Crystal record: Ni2AgS4 (Fd-3m)

This crystal was built from Co2AgS4 (Fd-3m; itself a constructed crystal) by replacing Co by Ni.

VASP relaxed the cell in r2SCAN, with PBE PAW potentials (S, Ni, Ag), a 450 eV cutoff, Gaussian smearing of 0.1 eV. A copy was also relaxed with PBEsol (VASP) and the machine-learned potential SevenNet-0.

Computing times, on virtual CPUs of a shared Intel Xeon server
Method | k-points | One run
r2SCAN (VASP) | 6×6×6 | not given
PBEsol (VASP) | 6×6×6 | not given
TM (VASP) | 6×6×6 | not given
HSE12s (VASP) | 3×3×3 | not given
SevenNet-0 | n/a | under 1 s on 1 CPU
PBEsol+DMFT (w2dynamics) | 6×6×6 | 8.5 min on 8 CPUs
One run is the wall time to compute the 14-atom cell from scratch, at fixed geometry with those k-points, plus any analysis of its bands, orbitals and charges, which differs between methods. DMFT's k-points and times are for primitive cells, which can have fewer atoms, and one run covers its bands and all the iterations of its loop.

The properties listed below are for a state with no moment on Ni. The formation energy's elemental references include the S8 molecule. The density of states is a broadened average over interpolated bands, and can be 20% or more from the value at the Fermi level itself.

Property | Method and value
Formation energy (eV/atom) | r2SCAN gives −0.316, PBEsol gives −0.300, SevenNet-0 gives −0.208
Volume per atom (Å³) | r2SCAN gives 16.88, PBEsol gives 16.38, SevenNet-0 gives 17.14
Bulk modulus (GPa) | SevenNet-0 gives 95
Density of states within 0.4 eV of E_F (states/eV per atom) | r2SCAN gives 0.60, PBEsol gives 0.60

It has no band gap in r2SCAN, and the states at the Fermi level are mainly Ni d and S p. The hybrid HSE06 in the program VASP has no result, as it failed a test of convergence. Dynamical mean-field theory (PBEsol+DMFT in w2dynamics; U = 8.5 eV and J = 0.93 eV on Ni d; a static U of 3 eV on S p) describes the paramagnet at 600 K. Such results depend on U and J, and some true Mott insulators stay metals. The paramagnet is a Fermi liquid. It has a mass enhancement of 1.2 and no large unscreened d moment.

At 0 K, SevenNet-0 finds no imaginary vibration at the zone centre.

{"space_group": "Fd-3m (No. 227, origin choice 1)", "abc_angstrom": [9.815, 9.815, 9.815], "angles": [90, 90, 90], "sites": [["S", "32e", 0.1075, 0.1075, 0.3925], ["Ni", "16d", 0.125, 0.125, 0.625], ["Ag", "8a", 0, 0, 0]]}